Relaxed structures: P213 RuSi(110) on R-3m AgInO2(01-12)

2 cells of RuSi(110) on 3 of AgInO2(01-12), with [1-10] along [01-1-1]; the film is strained by +4.5% and −1.0% in the plane and −1.7% along its normal. The learned potential PET-MAD placed the film on the substrate, for up to three pairs of terminations. DFT then relaxed up to 6 Å on each side of the interface, with the rest of the substrate held and the rest of the film rigid, and the same atoms of each slab alone.

The interface (27 Ag, 27 In, 54 O, 56 Ru and 56 Si atoms), relaxed in r2SCAN+rVV10:
220
Lattice="0 6.5816 0 -9.8264 0 0 0 0 60.48" pbc="T T F"
O -6.552 2.051 7.083
O -3.276 2.051 7.083
O -0.001 2.051 7.083
In -8.189 3.17 7.722
In -4.914 3.17 7.722
In -1.638 3.17 7.722
Ag -6.55 0.081 7.775
Ag -3.275 0.081 7.775
Ag 0.001 0.081 7.775
O -6.551 4.594 8.185
O -3.276 4.594 8.185
O 0 4.594 8.185
O -8.188 2.88 9.854
O -4.913 2.88 9.854
O -1.638 2.88 9.854
Ag -8.186 0.893 10.441
Ag -4.911 0.893 10.441
Ag -1.635 0.893 10.441
In -6.551 4.196 10.356
In -3.275 4.196 10.356
In 0 4.196 10.356
O -8.188 5.473 10.972
O -4.913 5.473 10.972
O -1.637 5.473 10.972
O -6.551 3.678 12.485
O -3.276 3.678 12.485
O 0 3.678 12.485
Ag -6.551 1.691 13.081
Ag -3.276 1.691 13.081
Ag 0 1.691 13.081
In -8.189 4.982 13.081
In -4.913 4.982 13.081
In -1.638 4.982 13.081
O -6.551 6.286 13.677
O -3.276 6.286 13.677
O 0 6.286 13.677
O -8.189 4.493 15.202
O -4.913 4.493 15.202
O -1.638 4.493 15.202
Ag -8.189 2.506 15.798
Ag -4.913 2.506 15.798
Ag -1.638 2.506 15.798
In -6.551 5.797 15.798
In -3.276 5.797 15.798
In 0 5.797 15.798
O -8.189 0.519 16.394
O -4.913 0.519 16.394
O -1.638 0.519 16.394
O -6.551 5.309 17.919
O -3.276 5.309 17.919
O 0 5.309 17.919
In -8.189 0.031 18.515
In -4.913 0.031 18.515
In -1.638 0.031 18.515
Ag -6.551 3.321 18.515
Ag -3.276 3.321 18.515
Ag 0 3.321 18.515
O -6.551 1.334 19.111
O -3.276 1.334 19.111
O 0 1.334 19.111
O -8.189 6.123 20.636
O -4.913 6.123 20.636
O -1.638 6.123 20.636
In -6.551 0.846 21.232
In -3.276 0.846 21.232
In 0 0.846 21.232
Ag -8.189 4.136 21.232
Ag -4.913 4.136 21.232
Ag -1.638 4.136 21.232
O -8.189 2.15 21.828
O -4.913 2.15 21.828
O -1.638 2.15 21.828
O -6.551 0.357 23.353
O -3.276 0.357 23.353
O 0 0.357 23.353
In -8.189 1.661 23.949
In -4.913 1.661 23.949
In -1.638 1.661 23.949
Ag -6.551 4.952 23.949
Ag -3.276 4.952 23.949
Ag 0 4.952 23.949
O -6.551 2.964 24.545
O -3.276 2.964 24.545
O 0 2.964 24.545
O -1.63 1.163 26.047
O -4.89 1.104 26.064
O -8.215 1.191 26.057
Ag -1.668 5.709 26.437
In -0.036 2.56 26.643
Ag -8.118 5.77 26.584
In -6.529 2.41 26.656
In -3.259 2.501 26.684
Ag -4.931 5.653 26.683
O -1.659 3.808 27.192
O -8.146 3.814 27.289
O -4.939 3.657 27.433
O -6.667 1.8 28.727
O -3.188 1.773 28.722
O -9.762 1.958 28.69
Ag -0.096 6.301 28.666
Ag -3.053 6.189 28.848
In -8.158 3.219 29.328
In -4.955 2.728 29.525
In -1.559 2.384 29.929
O -3.584 4.459 30.094
Ag -7.512 0.289 30.227
O -0.849 4.779 30.211
O -6.007 4.911 30.209
Si -4.677 5.221 31.137
Si -9.502 5.13 31.3
Ru -7.414 4.203 31.69
Ru -2.368 4.286 31.828
Si -8.752 2.288 31.984
Si -3.752 2.309 32.051
Ru -6.108 1.808 32.453
Ru -1.262 1.756 32.526
Ru -8.595 0.111 32.731
Ru -3.737 0.078 32.694
Ru -4.892 4.188 33.345
Si -1.429 6.115 33.321
Si -6.3 6.156 33.309
Ru -9.804 4.164 33.417
Si -7.103 3.369 33.964
Si -2.186 3.372 34.022
Si -9.601 1.712 34.413
Si -4.71 1.717 34.397
Si -8.792 5.678 35.016
Si -3.901 5.675 34.976
Ru -7.272 0.986 35.075
Ru -2.398 0.975 35.087
Ru -6.113 5.019 35.808
Ru -1.203 5.013 35.819
Ru -8.561 3.429 35.861
Ru -3.675 3.427 35.864
Ru -9.77 0.9 36.621
Ru -4.857 0.9 36.621
Si -6.323 2.791 36.663
Si -1.409 2.791 36.663
Si -7.099 0.085 37.249
Si -2.186 0.085 37.249
Si -9.559 5.059 37.684
Si -4.645 5.059 37.684
Si -8.773 2.358 38.269
Si -3.86 2.358 38.269
Ru -7.313 4.251 38.314
Ru -2.4 4.251 38.314
Ru -8.566 0.139 39.129
Ru -3.653 0.139 39.129
Ru -6.107 1.718 39.067
Ru -1.194 1.718 39.067
Ru -9.77 4.191 39.887
Ru -4.857 4.191 39.887
Si -6.323 6.081 39.929
Si -1.409 6.081 39.929
Si -7.099 3.375 40.515
Si -2.186 3.375 40.515
Si -9.559 1.768 40.951
Si -4.645 1.768 40.951
Si -8.773 5.649 41.536
Si -3.86 5.649 41.536
Ru -7.313 0.96 41.581
Ru -2.4 0.96 41.581
Ru -6.107 5.009 42.334
Ru -1.194 5.009 42.334
Ru -8.566 3.43 42.395
Ru -3.653 3.43 42.395
Ru -9.77 0.9 43.154
Ru -4.857 0.9 43.154
Si -6.323 2.791 43.196
Si -1.409 2.791 43.196
Si -7.099 0.085 43.782
Si -2.186 0.085 43.782
Si -9.559 5.059 44.218
Si -4.645 5.059 44.218
Si -8.773 2.358 44.803
Si -3.86 2.358 44.803
Ru -7.313 4.251 44.847
Ru -2.4 4.251 44.847
Ru -6.107 1.718 45.601
Ru -1.194 1.718 45.601
Ru -8.566 0.139 45.662
Ru -3.653 0.139 45.662
Ru -9.77 4.191 46.421
Ru -4.857 4.191 46.421
Si -6.323 6.081 46.462
Si -1.409 6.081 46.462
Si -7.099 3.375 47.049
Si -2.186 3.375 47.049
Si -9.559 1.768 47.484
Si -4.645 1.768 47.484
Ru -7.313 0.96 48.114
Ru -2.4 0.96 48.114
Si -8.773 5.649 48.069
Si -3.86 5.649 48.069
Ru -6.113 5.004 48.849
Ru -1.2 5.004 48.849
Ru -8.571 3.417 48.915
Ru -3.658 3.417 48.915
Ru -9.751 0.892 49.685
Ru -4.837 0.892 49.685
Si -6.345 2.744 49.721
Si -1.432 2.744 49.721
Si -7.147 0.122 50.319
Si -2.234 0.122 50.319
Si -9.568 4.972 50.717
Si -4.654 4.972 50.717
Ru -7.313 4.298 51.285
Ru -2.4 4.298 51.285
Si -8.789 2.28 51.5
Si -3.876 2.28 51.5
Ru -6.238 1.722 52.052
Ru -1.325 1.722 52.052
Ru -8.643 0.017 52.186
Ru -3.73 0.017 52.186
Si -6.201 6.036 52.742
Si -1.287 6.036 52.742
Ru -9.716 4.063 52.893
Ru -4.803 4.063 52.893
Si -7.218 3.452 53.446
Si -2.305 3.452 53.446

The strained slab of P213 RuSi(110) alone (56 Ru and 56 Si atoms), relaxed in r2SCAN+rVV10:
112
Lattice="0 6.5816 0 -9.8264 0 0 0 0 35.84" pbc="T T F"
Si -9.68 4.959 6.815
Si -4.768 4.959 6.815
Si -8.681 2.357 7.443
Si -3.768 2.357 7.443
Ru -7.294 4.297 7.402
Ru -2.381 4.297 7.402
Ru -6.167 1.798 8.1
Ru -1.254 1.798 8.1
Ru -8.679 0.118 8.232
Ru -3.766 0.118 8.232
Si -6.318 6.122 8.758
Si -1.405 6.122 8.758
Ru -9.773 4.155 9.013
Ru -4.86 4.155 9.013
Si -7.116 3.422 9.55
Si -2.203 3.422 9.55
Si -9.571 1.74 9.938
Si -4.657 1.74 9.938
Ru -7.29 0.943 10.596
Ru -2.377 0.943 10.596
Si -8.79 5.677 10.563
Si -3.877 5.677 10.563
Ru -8.549 3.415 11.44
Ru -3.636 3.415 11.44
Ru -6.101 5.006 11.388
Ru -1.188 5.006 11.388
Ru -9.756 0.89 12.174
Ru -4.843 0.89 12.174
Si -6.309 2.781 12.216
Si -1.396 2.781 12.216
Si -7.085 0.075 12.802
Si -2.172 0.075 12.802
Si -9.545 5.05 13.238
Si -4.631 5.05 13.238
Si -8.759 2.349 13.823
Si -3.846 2.349 13.823
Ru -7.299 4.242 13.867
Ru -2.386 4.242 13.867
Ru -6.093 1.709 14.621
Ru -1.18 1.709 14.621
Ru -8.552 0.13 14.682
Ru -3.639 0.13 14.682
Ru -9.756 4.181 15.441
Ru -4.843 4.181 15.441
Si -6.309 6.072 15.482
Si -1.396 6.072 15.482
Si -7.085 3.366 16.069
Si -2.172 3.366 16.069
Si -9.545 1.759 16.504
Si -4.631 1.759 16.504
Ru -7.299 0.951 17.134
Ru -2.386 0.951 17.134
Si -8.759 5.64 17.089
Si -3.846 5.64 17.089
Ru -8.552 3.42 17.948
Ru -3.639 3.42 17.948
Ru -6.093 5 17.887
Ru -1.18 5 17.887
Ru -9.756 0.89 18.707
Ru -4.843 0.89 18.707
Si -6.309 2.781 18.749
Si -1.396 2.781 18.749
Si -7.085 0.075 19.335
Si -2.172 0.075 19.335
Si -9.545 5.05 19.771
Si -4.631 5.05 19.771
Si -8.759 2.349 20.356
Si -3.846 2.349 20.356
Ru -7.299 4.242 20.401
Ru -2.386 4.242 20.401
Ru -8.552 0.13 21.215
Ru -3.639 0.13 21.215
Ru -6.093 1.709 21.154
Ru -1.18 1.709 21.154
Ru -9.756 4.181 21.974
Ru -4.843 4.181 21.974
Si -6.309 6.072 22.016
Si -1.396 6.072 22.016
Si -7.085 3.366 22.602
Si -2.172 3.366 22.602
Si -9.545 1.759 23.038
Si -4.631 1.759 23.038
Si -8.759 5.64 23.622
Si -3.846 5.64 23.622
Ru -7.299 0.951 23.667
Ru -2.386 0.951 23.667
Ru -6.099 4.995 24.403
Ru -1.186 4.995 24.403
Ru -8.557 3.408 24.468
Ru -3.644 3.408 24.468
Ru -9.737 0.883 25.239
Ru -4.824 0.883 25.239
Si -6.331 2.734 25.274
Si -1.418 2.734 25.274
Si -7.133 0.113 25.873
Si -2.22 0.113 25.873
Si -9.554 4.963 26.27
Si -4.641 4.963 26.27
Ru -7.299 4.288 26.839
Ru -2.386 4.288 26.839
Si -8.775 2.271 27.053
Si -3.862 2.271 27.053
Ru -6.225 1.712 27.606
Ru -1.311 1.712 27.606
Ru -8.63 0.008 27.739
Ru -3.717 0.008 27.739
Si -6.187 6.027 28.295
Si -1.274 6.027 28.295
Ru -9.702 4.054 28.447
Ru -4.789 4.054 28.447
Si -7.204 3.443 28.999
Si -2.291 3.443 28.999
